Relaxed surfaces of VNb6S8 (P2/m)

Miller indices refer to the conventional cell with roughly a = 5.8 Å, b = 3.3 Å, c = 12.8 Å, beta = 90.2°. A slab's termination, or an adsorbate's site, needn't be the most stable one. Unless it was free, the lattice is the bulk crystal's, which may come from another functional.

A (100) slab (24 Nb, 32 S and 4 V atoms), relaxed in RPBE with the first 22 atoms held:
60
Lattice="6.6682 0 0 0 12.9085 0 0 0 26.3441" pbc="T T F"
S 1.667 4.781 11.226
S 5.001 4.781 11.226
S 1.667 1.529 11.262
S 5.001 1.529 11.262
S 0 8.122 12.173
S 3.334 8.122 12.173
S 0 11.362 12.155
S 3.334 11.362 12.155
Nb 1.667 6.467 13.15
Nb 5.001 6.467 13.15
Nb 1.667 9.784 13.106
Nb 5.001 9.784 13.106
Nb 1.667 3.151 13.194
Nb 5.001 3.151 13.194
S 0 1.573 14.145
S 3.334 1.573 14.145
S 0 4.812 14.127
S 3.334 4.812 14.127
S 1.667 11.405 15.038
S 5.001 11.405 15.038
S 1.667 8.153 15.074
S 5.001 8.153 15.074
Nb 1.667 3.193 7.689
Nb 5.001 3.193 7.689
S 0 1.485 8.269
S 3.334 1.485 8.269
S 0 4.902 8.32
S 3.334 4.902 8.32
S 1.667 8.084 9.224
S 5.001 8.084 9.224
S 1.667 11.318 9.173
S 5.001 11.318 9.173
Nb 0 3.147 10.186
Nb 3.334 3.147 10.186
V 0 12.863 10.222
V 3.334 12.863 10.222
Nb 0 9.737 10.289
Nb 3.334 9.737 10.289
Nb 0 6.454 10.417
Nb 3.334 6.454 10.417
Nb 0 3.147 16.012
Nb 3.334 3.147 16.012
V 0 0.054 16.062
V 3.334 0.054 16.063
Nb 0 6.472 16.077
Nb 3.334 6.472 16.077
Nb 0 9.801 16.09
Nb 3.334 9.801 16.09
S 1.667 1.574 17.138
S 5.001 1.574 17.138
S 1.667 4.741 17.119
S 5.001 4.741 17.119
S 0 8.123 18.04
S 3.334 8.123 18.04
S 0 11.466 18.03
S 3.334 11.466 18.03
Nb 1.667 6.594 18.631
Nb 5.001 6.594 18.631
Nb 1.667 9.771 18.614
Nb 5.001 9.771 18.614

A (100) slab with H added as an adsorbate (1 H, 24 Nb, 32 S and 4 V atoms, net moment 0.2 μB), relaxed in RPBE with the first 40 atoms held:
61
Lattice="6.6682 0 0 0 12.9085 0 0 0 26.3441" pbc="T T F"
Nb 1.667 3.193 6.439
Nb 5.001 3.193 6.439
S 0 1.485 7.019
S 3.334 1.485 7.019
S 0 4.902 7.07
S 3.334 4.902 7.07
S 1.667 11.318 7.923
S 5.001 11.318 7.923
S 1.667 8.084 7.974
S 5.001 8.084 7.974
Nb 0 3.147 8.936
Nb 3.334 3.147 8.936
Nb 0 9.737 9.039
Nb 3.334 9.737 9.039
V 0 12.863 8.972
V 3.334 12.863 8.972
Nb 0 6.454 9.167
Nb 3.334 6.454 9.167
S 1.667 1.529 10.012
S 5.001 1.529 10.012
S 1.667 4.781 9.976
S 5.001 4.781 9.976
S 0 8.122 10.923
S 3.334 8.122 10.923
S 0 11.362 10.905
S 3.334 11.362 10.905
Nb 1.667 3.151 11.944
Nb 5.001 3.151 11.944
Nb 1.667 6.467 11.9
Nb 5.001 6.467 11.9
Nb 1.667 9.784 11.856
Nb 5.001 9.784 11.856
S 0 1.573 12.895
S 3.334 1.573 12.895
S 0 4.812 12.877
S 3.334 4.812 12.877
S 1.667 8.153 13.824
S 5.001 8.153 13.824
S 1.667 11.405 13.788
S 5.001 11.405 13.788
V 3.334 0.048 14.823
V 0 0.057 14.8
Nb 0 3.152 14.774
Nb 3.334 3.152 14.758
Nb 3.334 6.471 14.794
Nb 3.334 9.822 14.773
Nb 0 6.43 14.886
Nb 0 9.791 14.949
S 1.67 1.568 15.878
S 4.999 1.568 15.878
S 1.686 4.741 15.874
S 4.983 4.741 15.874
S 3.334 8.213 16.622
S 3.334 11.373 16.785
S 0 11.53 16.78
Nb 1.601 6.745 17.294
Nb 5.067 6.745 17.294
Nb 1.529 9.724 17.321
Nb 5.139 9.724 17.321
H 3.334 5.938 18.007
S 0 8.135 18.608

A (100) slab (24 Nb, 32 S and 4 V atoms, net moment 0.3 μB), relaxed in RPBE with the first 40 atoms held:
60
Lattice="6.6682 0 0 0 12.9085 0 0 0 26.3441" pbc="T T F"
Nb 1.667 3.193 6.439
Nb 5.001 3.193 6.439
S 0 1.485 7.019
S 3.334 1.485 7.019
S 0 4.902 7.07
S 3.334 4.902 7.07
S 1.667 11.318 7.923
S 5.001 11.318 7.923
S 1.667 8.084 7.974
S 5.001 8.084 7.974
Nb 0 3.147 8.936
Nb 3.334 3.147 8.936
Nb 0 9.737 9.039
Nb 3.334 9.737 9.039
V 0 12.863 8.972
V 3.334 12.863 8.972
Nb 0 6.454 9.167
Nb 3.334 6.454 9.167
S 1.667 1.529 10.012
S 5.001 1.529 10.012
S 1.667 4.781 9.976
S 5.001 4.781 9.976
S 0 8.122 10.923
S 3.334 8.122 10.923
S 0 11.362 10.905
S 3.334 11.362 10.905
Nb 1.667 3.151 11.944
Nb 5.001 3.151 11.944
Nb 1.667 6.467 11.9
Nb 5.001 6.467 11.9
Nb 1.667 9.784 11.856
Nb 5.001 9.784 11.856
S 0 1.573 12.895
S 3.334 1.573 12.895
S 0 4.812 12.877
S 3.334 4.812 12.877
S 1.667 8.153 13.824
S 5.001 8.153 13.824
S 1.667 11.405 13.788
S 5.001 11.405 13.788
Nb 0 6.458 14.734
Nb 3.334 6.48 14.732
V 3.334 0.046 14.822
V 0 0.065 14.784
Nb 0 3.164 14.771
Nb 3.334 3.195 14.77
Nb 3.334 9.84 14.835
Nb 0 9.688 15.065
S 1.67 1.593 15.872
S 4.998 1.593 15.872
S 1.681 4.783 15.913
S 4.987 4.783 15.913
S 3.334 8.189 16.689
S 3.334 11.432 16.802
S 0 11.552 16.76
Nb 1.241 6.915 17.138
Nb 5.428 6.915 17.138
Nb 1.548 9.813 17.409
Nb 5.121 9.813 17.409
S 0 8.365 18.836
